Relaxed crystal structures

SnMo6Se8 (R-3), relaxed in r2SCAN+rVV10:
{"group": "R-3", "cell": {"a": 9.541, "c": 11.912}, "sites": [["Sn", "3a", 0, 0, 0], ["Mo", "18f", 0.0147, 0.1678, 0.407], ["Se", "6c", 0, 0, 0.2402], ["Se", "18f", 0.0002, 0.3704, 0.2504]]}

WMo3Se8 (P63/mmc), relaxed in r2SCAN+rVV10:
{"group": "P6_3/mmc", "cell": {"a": 6.61, "c": 13.106}, "sites": [["W", "2c", "1/3", "2/3", 0.25], ["Mo", "6h", 0.8328, 0.6656, 0.25], ["Se", "4f", "1/3", "2/3", 0.6233], ["Se", "12k", 0.8332, 0.6664, 0.6235]]}

BiRu2Mo4Se8 (P-1), relaxed in r2SCAN+rVV10:
{"group": "P-1", "cell": {"a": 6.867, "b": 6.742, "c": 6.716, "alpha": 90.82, "beta": 91.52, "gamma": 89.47}, "sites": [["Bi", "1a", 0, 0, 0], ["Ru", "2i", 0.239, 0.4177, 0.564], ["Mo", "2i", 0.561, 0.2386, 0.4214], ["Mo", "2i", 0.4162, 0.5575, 0.2391], ["Se", "2i", 0.3801, 0.122, 0.7384], ["Se", "2i", 0.7386, 0.3731, 0.1233], ["Se", "2i", 0.1159, 0.7294, 0.3739], ["Se", "2i", 0.2369, 0.2385, 0.2446]]}

SnRu2Mo4Se8 (P-1), relaxed in r2SCAN+rVV10:
{"group": "P-1", "cell": {"a": 6.84, "b": 6.718, "c": 6.698, "alpha": 90.73, "beta": 90.75, "gamma": 88.19}, "sites": [["Sn", "1a", 0, 0, 0], ["Ru", "2i", 0.2374, 0.4217, 0.5635], ["Mo", "2i", 0.5616, 0.2383, 0.4208], ["Mo", "2i", 0.4179, 0.5596, 0.2397], ["Se", "2i", 0.3773, 0.1246, 0.7409], ["Se", "2i", 0.7441, 0.3709, 0.1215], ["Se", "2i", 0.115, 0.74, 0.3764], ["Se", "2i", 0.2388, 0.2417, 0.2436]]}

PbMo6Se8 (R-3), relaxed in r2SCAN+rVV10:
{"group": "R-3", "cell": {"a": 9.563, "c": 12.019}, "sites": [["Pb", "3a", 0, 0, 0], ["Mo", "18f", 0.0137, 0.1669, 0.408], ["Se", "6c", 0, 0, 0.243], ["Se", "18f", 0.0022, 0.3693, 0.25]]}

SnRu6Mo12Se24 (P-1), relaxed in r2SCAN:
{"group": "P-1", "cell": {"a": 9.61, "b": 9.338, "c": 12.03, "alpha": 90.82, "beta": 89.21, "gamma": 120.56}, "sites": [["Sn", "1a", 0, 0, 0], ["Ru", "2i", 0.2086, 0.5961, 0.0343], ["Ru", "2i", 0.8739, 0.9247, 0.3653], ["Ru", "2i", 0.5364, 0.25, 0.6973], ["Mo", "2i", 0.4378, 0.5526, 0.1282], ["Mo", "2i", 0.1766, 0.4883, 0.2448], ["Mo", "2i", 0.096, 0.876, 0.4595], ["Mo", "2i", 0.8378, 0.8126, 0.5738], ["Mo", "2i", 0.7612, 0.2056, 0.7911], ["Mo", "2i", 0.5029, 0.1428, 0.906], ["Se", "2i", 0.4574, 0.6614, 0.9267], ["Se", "2i", 0.4103, 0.4603, 0.3295], ["Se", "2i", 0.966, 0.5375, 0.1537], ["Se", "2i", 0.1629, 0.3218, 0.0782], ["Se", "2i", 0.1247, 0.9977, 0.257], ["Se", "2i", 0.0711, 0.784, 0.6593], ["Se", "2i", 0.6326, 0.8702, 0.4859], ["Se", "2i", 0.82, 0.6417, 0.4056], ["Se", "2i", 0.7869, 0.3195, 0.591], ["Se", "2i", 0.7414, 0.1167, 0.9944], ["Se", "2i", 0.2873, 0.1915, 0.8237], ["Se", "2i", 0.4848, 0.9691, 0.7393]]}

PtW2Mo6Se16 (P3m1), relaxed in r2SCAN+rVV10:
{"group": "P3m1", "cell": {"a": 6.65, "c": 13.493}, "sites": [["Pt", "1b", "1/3", "2/3", 0.456], ["W", "1b", "1/3", "2/3", 0.2382], ["Mo", "3d", 0.8303, 0.1697, 0.2301], ["Se", "1c", "2/3", "1/3", 0.1062], ["Se", "3d", 0.17, 0.83, 0.1114], ["Se", "1c", "2/3", "1/3", 0.355], ["Se", "3d", 0.1558, 0.8442, 0.3563], ["W", "1c", "2/3", "1/3", 0.7477], ["Mo", "3d", 0.1651, 0.8349, 0.7485], ["Se", "1b", "1/3", "2/3", 0.6291], ["Se", "3d", 0.8336, 0.1664, 0.6251], ["Se", "1b", "1/3", "2/3", 0.8696], ["Se", "3d", 0.8327, 0.1673, 0.8712]]}

PtW6Mo12Se36 (P3m1), relaxed in r2SCAN+rVV10:
{"group": "P3m1", "cell": {"a": 9.941, "c": 13.388}, "sites": [["Pt", "1a", 0, 0, 0.455], ["W", "1a", 0, 0, 0.2416], ["W", "1b", "1/3", "2/3", 0.2331], ["W", "1c", "2/3", "1/3", 0.2335], ["Mo", "6e", 0.3362, 0.0015, 0.2328], ["Se", "3d", 0.1087, 0.8913, 0.1136], ["Se", "3d", 0.4442, 0.5558, 0.1086], ["Se", "3d", 0.7773, 0.2227, 0.1089], ["Se", "3d", 0.1207, 0.8793, 0.3603], ["Se", "3d", 0.4444, 0.5556, 0.357], ["Se", "3d", 0.7772, 0.2228, 0.3576], ["Mo", "3d", 0.1133, 0.8867, 0.7463], ["W", "3d", 0.4453, 0.5547, 0.7443], ["Mo", "3d", 0.7778, 0.2222, 0.7442], ["Se", "1a", 0, 0, 0.6286], ["Se", "1b", "1/3", "2/3", 0.6206], ["Se", "1c", "2/3", "1/3", 0.6201], ["Se", "6e", 0.3329, -0.0005, 0.6205], ["Se", "1a", 0, 0, 0.8681], ["Se", "1b", "1/3", "2/3", 0.8675], ["Se", "1c", "2/3", "1/3", 0.8674], ["Se", "6e", 0.3353, 0.0009, 0.8692]]}

GeW6Mo12Se36 (P-3m1), relaxed in r2SCAN+rVV10:
{"group": "P-3m1", "cell": {"a": 9.936, "c": 13.601}, "sites": [["Ge", "1a", 0, 0, 0], ["Mo", "6i", 0.2228, 0.7772, 0.2608], ["W", "6i", 0.5553, 0.4447, 0.2585], ["Mo", "6i", 0.889, 0.111, 0.2589], ["Se", "6i", 0.1118, 0.8882, 0.137], ["Se", "6i", 0.4441, 0.5559, 0.1372], ["Se", "6i", 0.7776, 0.2224, 0.1364], ["Se", "6i", 0.1109, 0.8891, 0.3811], ["Se", "6i", 0.445, 0.555, 0.3819], ["Se", "6i", 0.7776, 0.2224, 0.3806]]}

GeRu2Mo4Se8 (P-1), relaxed in r2SCAN+rVV10:
{"group": "P-1", "cell": {"a": 6.766, "b": 6.66, "c": 6.642, "alpha": 91.59, "beta": 92.06, "gamma": 88.8}, "sites": [["Ge", "1a", 0, 0, 0], ["Ru", "2i", 0.2333, 0.42, 0.5598], ["Mo", "2i", 0.5603, 0.235, 0.4212], ["Mo", "2i", 0.4158, 0.5554, 0.2358], ["Se", "2i", 0.375, 0.1268, 0.7417], ["Se", "2i", 0.7454, 0.3641, 0.1249], ["Se", "2i", 0.1132, 0.7403, 0.368], ["Se", "2i", 0.232, 0.2334, 0.2353]]}

SnRu6Mo12Se24 (P-1), relaxed in r2SCAN+rVV10:
{"group": "P-1", "cell": {"a": 9.49, "b": 9.595, "c": 11.407, "alpha": 88.79, "beta": 89.44, "gamma": 118.99}, "sites": [["Sn", "1a", 0, 0, 0], ["Ru", "2i", 0.8315, 0.8446, 0.4055], ["Ru", "2i", 0.4996, 0.1809, 0.7371], ["Ru", "2i", 0.1654, 0.511, 0.0695], ["Mo", "2i", 0.1554, 0.9859, 0.4065], ["Mo", "2i", 0.0133, 0.1646, 0.4022], ["Mo", "2i", 0.82, 0.3187, 0.7388], ["Mo", "2i", 0.6813, 0.4975, 0.7344], ["Mo", "2i", 0.4861, 0.653, 0.0703], ["Mo", "2i", 0.3454, 0.8285, 0.0672], ["Se", "2i", 0.9645, 0.6766, 0.4152], ["Se", "2i", 0.3274, 0.2868, 0.4117], ["Se", "2i", 0.7065, 0.029, 0.4071], ["Se", "2i", 0.9982, 0.9956, 0.2373], ["Se", "2i", 0.6296, 0.0101, 0.7491], ["Se", "2i", 0.9935, 0.619, 0.7462], ["Se", "2i", 0.3754, 0.3637, 0.7411], ["Se", "2i", 0.6655, 0.3303, 0.5634], ["Se", "2i", 0.2976, 0.3413, 0.0816], ["Se", "2i", 0.6621, 0.9546, 0.0794], ["Se", "2i", 0.0399, 0.7014, 0.0737], ["Se", "2i", 0.3301, 0.6619, 0.8956]]}

SnRu6Mo12Se24 (P1), relaxed in r2SCAN+rVV10:
{"group": "P1", "cell": {"a": 9.528, "b": 9.266, "c": 11.956, "alpha": 90.76, "beta": 89.29, "gamma": 120.54}, "sites": [["Sn", "1a", 0.0233, 0.0467, 0.9467], ["Ru", "1a", 0.2306, 0.6255, 0.005], ["Ru", "1a", 0.8177, 0.4352, 0.9371], ["Ru", "1a", 0.897, 0.9563, 0.3355], ["Ru", "1a", 0.1527, 0.1094, 0.6053], ["Ru", "1a", 0.5606, 0.283, 0.6667], ["Ru", "1a", 0.491, 0.7841, 0.2734], ["Mo", "1a", 0.4631, 0.5838, 0.0987], ["Mo", "1a", 0.5868, 0.4807, 0.8434], ["Mo", "1a", 0.2011, 0.5198, 0.2171], ["Mo", "1a", 0.8494, 0.5463, 0.7261], ["Mo", "1a", 0.1218, 0.9087, 0.4292], ["Mo", "1a", 0.9287, 0.1587, 0.5107], ["Mo", "1a", 0.8622, 0.8435, 0.5446], ["Mo", "1a", 0.1879, 0.2217, 0.3958], ["Mo", "1a", 0.7859, 0.2373, 0.7606], ["Mo", "1a", 0.2625, 0.8275, 0.18], ["Mo", "1a", 0.5259, 0.1733, 0.8763], ["Mo", "1a", 0.5213, 0.8898, 0.0636], ["Se", "1a", 0.4806, 0.6933, 0.8956], ["Se", "1a", 0.5668, 0.3682, 0.0454], ["Se", "1a", 0.439, 0.4935, 0.301], ["Se", "1a", 0.6125, 0.5732, 0.6409], ["Se", "1a", 0.9875, 0.5685, 0.1269], ["Se", "1a", 0.0618, 0.4943, 0.8154], ["Se", "1a", 0.1859, 0.35, 0.0516], ["Se", "1a", 0.8633, 0.7108, 0.8958], ["Se", "1a", 0.149, 1.0312, 0.2264], ["Se", "1a", 0.8986, 0.0332, 0.714], ["Se", "1a", 0.099, 0.8172, 0.6306], ["Se", "1a", 0.9497, 0.2477, 0.3103], ["Se", "1a", 0.6547, 0.9027, 0.4584], ["Se", "1a", 0.3954, 0.1635, 0.4821], ["Se", "1a", 0.8436, 0.6711, 0.3755], ["Se", "1a", 0.207, 0.395, 0.5649], ["Se", "1a", 0.8132, 0.3551, 0.56], ["Se", "1a", 0.2398, 0.7126, 0.3818], ["Se", "1a", 0.7668, 0.1477, 0.9654], ["Se", "1a", 0.2798, 0.9136, -0.0243], ["Se", "1a", 0.3097, 0.225, 0.7944], ["Se", "1a", 0.7385, 0.8405, 0.1458], ["Se", "1a", 0.5073, 0.9988, 0.7081], ["Se", "1a", 0.5415, 0.0668, 0.2309]]}

SnRu6Mo12Se24 (P-1), relaxed in r2SCAN+rVV10:
{"group": "P-1", "cell": {"a": 9.562, "b": 9.369, "c": 11.819, "alpha": 90.97, "beta": 89.49, "gamma": 121.22}, "sites": [["Sn", "1a", 0, 0, 0], ["Ru", "2i", 0.2077, 0.5944, 0.0335], ["Ru", "2i", 0.1015, 0.8732, 0.4575], ["Ru", "2i", 0.5289, 0.2431, 0.6934], ["Mo", "2i", 0.4392, 0.5539, 0.129], ["Mo", "2i", 0.1789, 0.4922, 0.2489], ["Mo", "2i", 0.8746, 0.9243, 0.3704], ["Mo", "2i", 0.8364, 0.8108, 0.5748], ["Mo", "2i", 0.7572, 0.2032, 0.7893], ["Mo", "2i", 0.5003, 0.1416, 0.9071], ["Se", "2i", 0.4573, 0.6605, 0.9232], ["Se", "2i", 0.4178, 0.4677, 0.3339], ["Se", "2i", 0.9653, 0.5377, 0.1564], ["Se", "2i", 0.1591, 0.3206, 0.0809], ["Se", "2i", 0.1291, 0.9961, 0.256], ["Se", "2i", 0.071, 0.7796, 0.6562], ["Se", "2i", 0.6275, 0.8724, 0.4972], ["Se", "2i", 0.8267, 0.6381, 0.4062], ["Se", "2i", 0.779, 0.3151, 0.5844], ["Se", "2i", 0.7436, 0.1201, 0.9952], ["Se", "2i", 0.2816, 0.1887, 0.8259], ["Se", "2i", 0.4762, 0.9637, 0.7387]]}
